Relaxed surfaces of Rh4GeB (Pnma)

Miller indices refer to the conventional cell with roughly a = 6.6 Å, b = 2.9 Å, c = 15.7 Å. A slab's termination, or an adsorbate's site, needn't be the most stable one. Unless it was free, the lattice is the bulk crystal's, which may come from another functional.

A (001) slab (4 B, 4 Ge and 16 Rh atoms), relaxed in r2SCAN:
24
Lattice="2.8112 0 0 0 6.55 0 0 0 29.6754" pbc="T T F"
Rh 0.703 6.205 7.341
Ge 2.108 1.628 7.748
Rh 2.108 3.993 8.278
Rh 2.108 6.348 9.622
B 0.703 4.617 9.75
Rh 0.703 2.247 10.06
Rh 2.108 4.294 11.386
B 2.108 1.861 11.674
Rh 0.703 0.161 11.855
Rh 0.703 2.554 13.139
Ge 0.703 4.963 13.696
Rh 2.108 0.427 14.268
Rh 2.108 3.702 15.408
Ge 0.703 1.689 15.979
Rh 0.703 5.829 16.536
Rh 0.703 3.436 17.821
B 2.108 5.136 18.002
Rh 2.108 1.019 18.289
Rh 0.703 5.522 19.615
B 0.703 1.342 19.926
Rh 2.108 3.073 20.054
Rh 2.108 0.718 21.398
Ge 2.108 4.903 21.927
Rh 0.703 2.93 22.334

A (114) slab (20 B, 20 Ge and 80 Rh atoms), relaxed in r2SCAN:
120
Lattice="7.1277 0 0 -2.6928 19.4285 0 0 0 24.3468" pbc="T T F"
Ge 3.09 15.875 7.244
Ge 0.18 18.532 7.322
Rh 3.032 12.995 7.442
B 4.307 3.531 7.541
Rh 5.124 5.456 7.503
B 2.419 11.017 7.55
Rh -2.07 17.51 7.551
Rh 4.012 1.382 7.755
Ge 0.391 5.167 7.818
Rh -1.867 14.719 7.758
Rh 0.618 15.913 7.816
Rh 1.09 0.817 7.857
Rh 0.124 7.62 7.88
Ge 4.793 8.063 7.875
Rh 2.427 8.944 7.918
Rh 0.185 10.408 7.857
B 5.195 12.676 7.909
Rh 0.196 13.051 7.886
Rh 6.319 2.879 8.03
Rh 2.113 3.331 7.986
B 6.131 0.683 8.141
Rh 2.625 6.228 8.134
Rh 4.522 10.76 8.318
Rh 2.421 18.237 8.298
Ge 1.948 14.354 9.299
B 3.107 2.145 9.488
B 1.12 9.534 9.462
Rh 1.959 11.557 9.492
Rh 4.122 4.084 9.555
Ge -0.882 16.994 9.552
Rh 3.825 16.117 9.655
Rh -1.051 8.963 9.913
Rh 4.211 13.265 9.851
Rh 4.508 18.81 9.893
Rh 0.225 19.401 9.86
Rh 6.149 6.189 9.966
Rh -0.666 11.776 10.019
Rh -0.443 14.564 10.078
Rh 5.318 1.356 10.15
Rh 0.972 1.952 10.185
Rh 1.586 4.818 10.303
Ge 3.692 6.559 10.314
Rh 1.36 7.564 10.279
Ge 6.471 3.791 10.354
B 4.435 11.193 10.363
B 2.398 18.644 10.404
Rh 3.459 9.312 10.587
Rh 1.312 16.81 10.595
Rh 0.949 10.049 11.529
Rh 3.112 2.638 11.601
B 2.01 0.768 11.691
B -0.076 8.196 11.712
Ge 0.822 12.958 11.71
Rh 2.72 14.694 11.784
Ge -2.037 15.613 11.766
Rh 3.092 11.881 11.943
Rh -0.895 18.071 12.029
Rh 4.948 4.857 12.122
Rh 3.459 17.472 12.057
Rh 5.039 7.645 12.154
Rh 5.415 10.41 12.193
Rh -1.622 13.197 12.225
Rh 6.995 0.582 12.29
Rh 1.528 19.412 12.318
Rh 0.234 6.174 12.403
Ge 5.364 2.441 12.58
Rh 0.606 3.361 12.563
Ge 2.504 5.096 12.637
B 3.402 9.859 12.635
Rh 0.214 15.417 12.746
B 1.317 17.286 12.656
Rh 2.377 8.005 12.818
Rh 2.014 1.245 13.751
Rh -0.133 8.743 13.76
B -1.765 18.839 13.943
B 6.019 6.861 13.984
Ge -0.365 11.496 14.032
Rh 1.74 13.237 14.043
Ge 3.983 14.263 13.993
Rh 1.966 10.49 14.068
Rh 2.354 16.103 14.162
Rh -1.992 16.698 14.196
Rh 3.769 3.49 14.269
Rh 3.993 6.278 14.328
Rh 4.377 9.091 14.433
Rh 4.305 11.865 14.381
Rh 6.243 4.789 14.496
Rh 0.409 18.081 14.487
Rh 3.253 18.673 14.454
Rh 6.628 1.938 14.692
Ge 4.208 1.06 14.795
Rh -0.796 13.97 14.792
Rh 1.367 6.497 14.855
B 2.206 8.521 14.884
B 0.22 15.909 14.859
Ge 1.378 3.7 15.048
Rh 5.932 7.294 16.028
Rh -1.788 19.246 16.049
Rh 0.702 11.827 16.213
B 4.323 17.371 16.206
Rh 4.135 15.175 16.317
B 5.259 5.379 16.437
Rh 0.899 9.11 16.429
Rh 1.214 14.723 16.36
Rh 2.708 2.141 16.531
Rh 3.13 5.004 16.461
Rh 3.142 7.647 16.49
Ge 5.66 9.992 16.472
Rh 3.202 10.435 16.467
Ge 2.935 12.888 16.529
Rh 2.236 17.238 16.49
Rh 5.194 3.336 16.589
Rh -0.686 16.672 16.592
Rh 5.396 0.545 16.795
B 0.907 7.037 16.797
Rh 5.33 12.599 16.844
B -0.981 14.523 16.806
Rh 0.295 5.06 16.905
Ge 0.453 18.951 17.025
Ge 0.236 2.179 17.103
